Relaxed structures: Fm-3m CoO(100) on P212121 BaGeO3(001)

3 cells of CoO(100) on 2 of BaGeO3(001), with [01-1] along [010]; the film is strained by +2.7% and −4.3% in the plane and +0.5% along its normal. The learned potential PET-MAD placed the film on the substrate, for up to three pairs of terminations. DFT then relaxed up to 6 Å on each side of the interface, with the rest of the substrate held and the rest of the film rigid, and the same atoms of each slab alone.

The interface (12 Ba, 66 Co, 12 Ge and 102 O atoms), relaxed in r2SCAN+rVV10:
192
Lattice="0 5.7 0 -9.1875 0 0 0 0 53.76" pbc="T T F"
O -8.109 5.239 6.653
O -3.515 5.239 6.653
Ba -5.884 1.008 7.056
Ba -1.291 1.008 7.056
O -8.113 2.298 7.584
O -3.519 2.298 7.584
Ge -8.403 3.985 7.767
Ge -3.809 3.985 7.767
O -5.606 4.011 8.106
O -1.013 4.011 8.106
O -7.906 4.425 9.468
O -3.312 4.425 9.468
Ge -6.128 4.561 9.736
Ge -1.535 4.561 9.736
O -5.834 0.567 9.82
O -1.24 0.567 9.82
Ba -8.19 1.796 10.54
Ba -3.597 1.796 10.54
O -5.782 3.496 11.04
O -1.189 3.496 11.04
O -8.018 0.644 12.914
O -3.424 0.644 12.914
Ba -5.633 4.665 13.391
Ba -1.04 4.665 13.391
O -7.992 3.449 14.045
O -3.398 3.449 14.045
Ge -7.7 1.754 14.194
Ge -3.106 1.754 14.194
O -5.915 1.648 14.511
O -1.322 1.648 14.511
O -8.212 1.202 15.836
O -3.618 1.202 15.836
Ge -5.403 1.097 16.153
Ge -0.809 1.097 16.153
O -5.695 5.101 16.302
O -1.101 5.101 16.302
Ba -7.93 3.885 16.956
Ba -3.337 3.885 16.956
O -5.721 2.206 17.433
O -1.127 2.206 17.433
O -8.111 5.011 19.325
O -3.434 4.933 19.429
Ba -5.878 0.919 19.703
Ba -1.306 1.009 19.865
O -7.972 2.238 20.45
O -3.674 2.172 20.554
Ge -8.375 3.907 20.624
Ge -3.808 3.887 20.755
O -0.962 3.877 20.954
O -5.524 4.299 21.127
O -7.876 4.562 22.223
O -3.208 4.244 22.413
O -1.261 0.451 22.606
Ge -1.415 4.435 22.636
Ge -6.162 4.441 22.814
Ba -8.171 1.571 23.264
Ba -3.592 1.61 23.43
O -5.857 0.249 23.571
O -5.941 3.023 23.737
O -0.926 3.294 23.81
Co -6.223 0.262 25.842
Co -0.222 3.252 25.831
O -7.865 1.752 25.892
Co -6.232 3.141 25.857
O -7.843 4.629 25.929
O -4.666 1.714 26.01
O -1.751 1.745 26.022
Co -0.189 0.356 26.115
O -4.687 4.573 26.078
Co -3.206 0.319 26.216
Co -3.161 3.25 26.166
O -1.716 4.658 26.155
Co -7.806 4.582 28.04
O -6.304 0.324 28.064
Co -4.782 1.733 28.127
Co -7.798 1.754 28.054
O -6.297 3.166 28.05
O -0.141 3.166 28.099
Co -4.782 4.584 28.148
O -3.222 0.306 28.245
O -0.133 0.332 28.165
Co -1.674 1.756 28.165
O -3.236 3.14 28.219
Co -1.664 4.585 28.209
Co -6.296 0.322 30.229
O -7.802 1.752 30.24
Co -6.294 3.172 30.233
Co -0.136 3.171 30.239
O -7.805 4.597 30.232
Co -3.226 0.324 30.29
Co -0.134 0.326 30.263
O -4.776 1.746 30.256
O -1.671 1.748 30.271
Co -3.228 3.167 30.281
O -4.774 4.595 30.258
O -1.673 4.595 30.277
O -6.281 0.325 32.373
O -3.219 0.325 32.373
O -0.156 0.325 32.373
Co -7.813 1.75 32.373
Co -4.75 1.75 32.373
Co -1.688 1.75 32.373
O -6.281 3.175 32.373
O -3.219 3.175 32.373
O -0.156 3.175 32.373
Co -7.813 4.6 32.373
Co -4.75 4.6 32.373
Co -1.688 4.6 32.373
Co -6.281 0.321 34.492
Co -3.219 0.321 34.492
Co -0.156 0.321 34.492
O -7.813 1.746 34.492
O -4.75 1.746 34.492
O -1.688 1.746 34.492
Co -6.281 3.171 34.492
Co -3.219 3.171 34.492
Co -0.156 3.171 34.492
O -7.813 4.596 34.492
O -4.75 4.596 34.492
O -1.688 4.596 34.492
O -6.281 0.318 36.61
O -3.219 0.318 36.61
O -0.156 0.318 36.61
Co -7.813 1.743 36.61
Co -4.75 1.743 36.61
Co -1.688 1.743 36.61
O -6.281 3.168 36.61
O -3.219 3.168 36.61
O -0.156 3.168 36.61
Co -7.813 4.593 36.61
Co -4.75 4.593 36.61
Co -1.688 4.593 36.61
Co -6.281 0.314 38.729
Co -3.219 0.314 38.729
Co -0.156 0.314 38.729
O -7.813 1.739 38.729
O -4.75 1.739 38.729
O -1.688 1.739 38.729
Co -6.281 3.164 38.729
Co -3.219 3.164 38.729
Co -0.156 3.164 38.729
O -7.813 4.589 38.729
O -4.75 4.589 38.729
O -1.688 4.589 38.729
O -6.281 0.31 40.847
O -3.219 0.31 40.847
O -0.156 0.31 40.847
Co -7.813 1.735 40.847
Co -4.75 1.735 40.847
Co -1.688 1.735 40.847
O -6.281 3.16 40.847
O -3.219 3.16 40.847
O -0.156 3.16 40.847
Co -7.813 4.585 40.847
Co -4.75 4.585 40.847
Co -1.688 4.585 40.847
Co -6.283 0.31 42.945
Co -3.22 0.31 42.945
Co -0.158 0.31 42.945
O -7.813 1.735 42.928
O -4.751 1.735 42.928
O -1.688 1.735 42.928
Co -6.283 3.16 42.945
Co -3.22 3.16 42.945
Co -0.158 3.16 42.945
O -7.813 4.585 42.928
O -4.751 4.585 42.928
O -1.688 4.585 42.928
O -6.283 0.311 45.019
O -3.22 0.311 45.019
O -0.158 0.311 45.019
Co -7.815 1.736 45.037
Co -4.753 1.736 45.037
Co -1.69 1.736 45.037
O -6.283 3.161 45.018
O -3.221 3.161 45.018
O -0.158 3.161 45.018
Co -7.815 4.586 45.037
Co -4.753 4.586 45.037
Co -1.69 4.586 45.037
Co -6.284 0.311 47.122
Co -3.222 0.311 47.122
Co -0.159 0.311 47.122
O -7.815 1.737 47.138
O -4.752 1.737 47.138
O -1.69 1.737 47.138
Co -6.284 3.161 47.121
Co -3.222 3.161 47.121
Co -0.159 3.161 47.121
O -7.815 4.585 47.138
O -4.752 4.585 47.138
O -1.69 4.585 47.138

The strained slab of Fm-3m CoO(100) alone (66 Co and 66 O atoms), relaxed in r2SCAN+rVV10:
132
Lattice="0 5.7 0 -9.1875 0 0 0 0 34.56" pbc="T T F"
Co -6.281 0.349 6.738
Co -3.219 0.349 6.738
Co -0.157 0.349 6.738
O -7.812 1.756 6.717
O -4.75 1.756 6.717
O -1.688 1.756 6.717
Co -6.281 3.199 6.738
Co -3.219 3.199 6.738
Co -0.156 3.199 6.738
O -7.813 4.606 6.717
O -4.75 4.606 6.717
O -1.687 4.605 6.717
O -6.281 0.315 8.839
O -3.218 0.315 8.839
O -0.156 0.315 8.839
Co -7.812 1.742 8.82
Co -4.75 1.742 8.82
Co -1.687 1.742 8.82
O -6.281 3.165 8.839
O -3.218 3.165 8.839
O -0.156 3.165 8.839
Co -7.812 4.593 8.82
Co -4.75 4.593 8.82
Co -1.687 4.593 8.82
Co -6.28 0.324 10.937
Co -3.217 0.323 10.937
Co -0.155 0.324 10.937
O -7.811 1.749 10.939
O -4.749 1.749 10.939
O -1.686 1.75 10.939
Co -6.28 3.173 10.937
Co -3.218 3.174 10.937
Co -0.155 3.173 10.937
O -7.811 4.599 10.939
O -4.749 4.6 10.939
O -1.686 4.599 10.939
O -6.279 0.328 13.043
O -3.217 0.328 13.043
O -0.154 0.328 13.043
Co -7.811 1.753 13.043
Co -4.748 1.753 13.043
Co -1.686 1.753 13.043
O -6.279 3.178 13.043
O -3.217 3.178 13.043
O -0.154 3.178 13.043
Co -7.811 4.603 13.043
Co -4.748 4.603 13.043
Co -1.686 4.603 13.043
Co -6.279 0.324 15.161
Co -3.217 0.324 15.161
Co -0.154 0.324 15.161
O -7.811 1.749 15.161
O -4.748 1.749 15.161
O -1.686 1.749 15.161
Co -6.279 3.174 15.161
Co -3.217 3.174 15.161
Co -0.154 3.174 15.161
O -7.811 4.599 15.161
O -4.748 4.599 15.161
O -1.686 4.599 15.161
O -6.279 0.32 17.28
O -3.217 0.32 17.28
O -0.154 0.32 17.28
Co -7.811 1.745 17.28
Co -4.748 1.745 17.28
Co -1.686 1.745 17.28
O -6.279 3.17 17.28
O -3.217 3.17 17.28
O -0.154 3.17 17.28
Co -7.811 4.595 17.28
Co -4.748 4.595 17.28
Co -1.686 4.595 17.28
Co -6.279 0.317 19.398
Co -3.217 0.317 19.398
Co -0.154 0.317 19.398
O -7.811 1.742 19.398
O -4.748 1.742 19.398
O -1.686 1.742 19.398
Co -6.279 3.167 19.398
Co -3.217 3.167 19.398
Co -0.154 3.167 19.398
O -7.811 4.592 19.398
O -4.748 4.592 19.398
O -1.686 4.592 19.398
O -6.279 0.313 21.517
O -3.217 0.313 21.517
O -0.154 0.313 21.517
Co -7.811 1.738 21.517
Co -4.748 1.738 21.517
Co -1.686 1.738 21.517
O -6.279 3.163 21.517
O -3.217 3.163 21.517
O -0.154 3.163 21.517
Co -7.811 4.588 21.517
Co -4.748 4.588 21.517
Co -1.686 4.588 21.517
Co -6.281 0.313 23.615
Co -3.218 0.313 23.615
Co -0.156 0.313 23.615
O -7.811 1.738 23.598
O -4.749 1.738 23.598
O -1.686 1.738 23.598
Co -6.281 3.163 23.615
Co -3.218 3.163 23.615
Co -0.156 3.163 23.615
O -7.811 4.588 23.598
O -4.749 4.588 23.598
O -1.687 4.588 23.598
O -6.281 0.313 25.689
O -3.218 0.313 25.689
O -0.156 0.313 25.689
Co -7.813 1.739 25.707
Co -4.751 1.739 25.707
Co -1.688 1.739 25.707
O -6.281 3.163 25.688
O -3.219 3.163 25.688
O -0.156 3.163 25.688
Co -7.813 4.588 25.707
Co -4.75 4.588 25.707
Co -1.688 4.588 25.707
Co -6.282 0.314 27.792
Co -3.22 0.314 27.792
Co -0.157 0.314 27.792
O -7.813 1.74 27.808
O -4.75 1.74 27.808
O -1.688 1.74 27.808
Co -6.282 3.164 27.791
Co -3.22 3.164 27.791
Co -0.157 3.164 27.791
O -7.813 4.588 27.808
O -4.75 4.588 27.808
O -1.688 4.588 27.808
